Relaxed surfaces of LaRuSi2 (Cmcm)

Miller indices refer to the conventional cell with roughly a = 4.3 Å, b = 16.9 Å, c = 4.2 Å. A slab's termination, or an adsorbate's site, needn't be the most stable one. Unless it was free, the lattice is the bulk crystal's, which may come from another functional.

A (010) slab (8 La, 8 Ru and 16 Si atoms), relaxed in r2SCAN with the first 16 atoms held:
32
Lattice="6.0023 0 0 0.2149 5.9984 0 0 0 32.702" pbc="T T F"
Si 2.278 0.75 12.8
Si 5.386 3.749 12.8
Ru 0.831 2.249 13.883
Ru 3.832 2.249 13.861
Ru 0.938 5.249 13.861
Ru 3.939 5.249 13.883
Si 5.279 0.75 14.944
Si 2.385 3.749 14.944
La 2.278 0.75 16.351
La 5.386 3.749 16.351
Si 5.279 0.75 17.516
Si 2.385 3.749 17.516
Si 3.832 2.249 18.76
Si 0.938 5.249 18.76
La 0.831 2.249 19.924
La 3.939 5.249 19.924
La 3.832 2.249 8.071
Si 0.831 2.249 8.946
Si 3.939 5.249 8.946
Si 2.241 0.714 10.239
Si 5.423 3.785 10.239
La 5.272 0.757 11.399
La 2.392 3.742 11.399
Si 3.832 2.249 21.334
Si 0.938 5.249 21.278
Ru 2.26 0.733 22.379
Ru 5.296 0.732 22.423
Ru 2.368 3.767 22.423
Ru 5.404 3.766 22.379
Si 0.831 2.249 23.456
Si 3.939 5.249 23.456
La 3.832 2.249 24.537

A (010) slab (4 La, 4 Ru and 8 Si atoms), relaxed in r2SCAN with the first 7 atoms held:
16
Lattice="4.1676 0 0 0 4.3196 0 0 0 31.2949" pbc="T T F"
Si 1.042 2.16 12.8
Ru 1.042 0 13.861
Ru 3.126 2.16 13.883
Si 3.126 0 14.944
La 1.042 2.16 16.351
Si 3.126 0 17.516
Si 1.042 0 18.76
La 1.042 0 8.052
Si 3.126 2.16 8.899
Si 1.042 2.16 10.2
La 3.126 0 11.409
La 3.126 2.16 19.977
Si 1.042 0 21.376
Ru 3.126 0 22.434
Ru 1.042 2.16 22.369
Si 3.126 2.16 23.363

A (061) slab (10 La, 10 Ru and 20 Si atoms), relaxed in r2SCAN:
40
Lattice="4.3196 0 0 2.1598 15.1359 0 0 0 26.1919" pbc="T T F"
Ru 4.319 6.428 7.952
Si 4.319 4.122 8.112
La 2.159 1.432 8.21
Si 2.16 14.223 8.391
Si 2.16 11.821 8.533
Si 2.16 7.045 8.702
La 4.32 9.505 8.781
Ru 2.16 4.673 8.95
Ru 4.319 2.867 10.074
Si 4.32 0.493 10.415
La 4.319 13.196 10.446
Si 2.16 10.862 10.73
Si 2.159 8.464 10.846
La 4.32 6.057 10.947
Si 2.16 3.51 10.988
Ru 2.16 1.181 11.282
Ru 2.16 14.601 12.526
Si 2.16 12.26 12.813
La 4.319 9.741 12.891
Si 2.16 4.964 13.123
Si 2.16 7.384 13.069
La 4.32 2.607 13.301
Si 2.16 0.089 13.379
Ru 4.32 12.883 13.666
Ru 2.16 11.167 14.91
La 4.319 6.292 15.245
Si 2.16 8.838 15.204
Si 2.16 3.884 15.346
Si 2.16 1.486 15.461
La 2.16 14.288 15.746
Si 4.32 11.855 15.777
Ru 4.32 9.481 16.118
Ru 2.16 7.675 17.241
La 4.319 2.843 17.411
Si 2.16 5.304 17.49
Si 2.16 0.527 17.659
Si 4.319 13.261 17.8
La 2.16 10.916 17.982
Si 4.32 8.226 18.08
Ru 4.32 5.92 18.24

A (150) slab (8 La, 8 Ru and 16 Si atoms), relaxed in r2SCAN:
32
Lattice="4.1676 0 0 0 13.7621 0 0 0 25.0293" pbc="T T F"
Si 1.042 5.508 8.024
Ru 3.126 11.14 8.047
Si 3.126 13.438 8.419
La 3.126 7.864 8.458
La 1.042 2.254 8.645
Si 1.042 10.407 8.767
Si 3.126 4.642 8.914
Ru 1.042 12.789 9.256
Ru 3.126 0.78 10.497
Si 1.042 8.79 10.648
Si 3.126 3.167 10.972
La 3.126 11.279 11.091
La 1.042 5.652 11.269
Si 1.042 0.108 11.388
Si 3.126 8.083 11.614
Ru 1.042 2.47 11.821
Ru 3.126 4.105 13.208
Si 1.042 12.254 13.415
Si 3.126 6.467 13.641
La 3.126 0.923 13.76
La 1.042 9.058 13.938
Si 1.042 3.408 14.057
Si 3.126 11.547 14.381
Ru 1.042 5.795 14.533
Ru 3.126 7.548 15.773
Si 1.042 1.933 16.115
Si 3.126 9.93 16.262
La 3.126 4.321 16.385
Si 1.042 6.899 16.61
La 1.042 12.473 16.572
Si 3.126 1.067 17.006
Ru 1.042 9.197 16.982

A (130) slab (6 La, 6 Ru and 12 Si atoms), relaxed in r2SCAN:
24
Lattice="4.1676 0 0 0 10.7126 0 0 0 25.5363" pbc="T T F"
Si 3.126 1.368 7.957
Ru 1.042 0.618 8.627
La 1.042 3.673 8.711
Si 1.042 6.96 8.906
Si 3.126 5.938 9.607
La 3.126 9.21 9.874
Ru 3.126 1.829 10.274
Si 1.042 0.968 10.957
Si 3.126 4.037 11.244
Ru 1.042 3.156 11.916
La 1.042 6.421 12.097
Si 1.042 9.608 12.371
Si 3.126 8.68 13.165
La 3.126 1.155 13.439
Ru 3.126 4.42 13.62
Si 1.042 3.539 14.293
Si 3.126 6.607 14.579
Ru 1.042 5.746 15.262
La 1.042 9.078 15.662
Si 1.042 1.637 15.929
Si 3.126 0.616 16.63
La 3.126 3.903 16.825
Ru 3.126 6.958 16.909
Si 1.042 6.207 17.579

A (010) slab (12 La, 12 Ru and 24 Si atoms), relaxed in r2SCAN:
48
Lattice="6.0023 0 0 -2.6788 8.9976 0 0 0 33.9461" pbc="T T F"
Si 5.28 0.752 8.087
Si 3.949 2.268 9.173
Si -2.073 8.231 9.175
La 0.939 2.272 10.25
La 3.94 5.25 10.309
La 0.94 8.227 10.252
Si 3.868 2.214 11.646
Si 0.937 5.251 11.632
Si -1.993 8.283 11.647
Ru 2.277 0.75 12.718
Ru 2.397 3.745 12.705
Ru -0.61 3.752 12.695
Ru 2.485 6.746 12.697
Ru -0.522 6.754 12.708
Ru 5.278 0.75 12.79
Si 0.843 2.261 13.803
Si 3.939 5.249 13.783
Si 1.033 8.237 13.806
La 3.836 2.255 15.199
La 0.939 5.248 15.178
La -1.96 8.244 15.203
Si 3.938 5.247 16.349
Si 0.836 2.259 16.357
Si 1.043 8.241 16.359
Si 2.28 0.756 17.587
Si -0.614 3.751 17.597
Si 2.487 6.739 17.589
La 5.284 0.754 18.743
La -0.513 6.743 18.747
La 2.384 3.75 18.768
Si 2.291 0.76 20.14
Si 2.48 6.736 20.143
Si -0.615 3.749 20.163
Ru 3.845 2.243 21.238
Ru 0.839 2.251 21.249
Ru 0.926 5.253 21.241
Ru -1.955 8.247 21.156
Ru 1.046 8.247 21.228
Ru 3.933 5.246 21.251
Si 5.316 0.714 22.299
Si 2.386 3.747 22.314
Si -0.545 6.783 22.3
La -0.616 3.747 23.638
La 2.383 0.771 23.694
La 2.385 6.726 23.696
Si 5.397 0.767 24.771
Si -0.625 6.729 24.773
Si -1.957 8.246 25.859
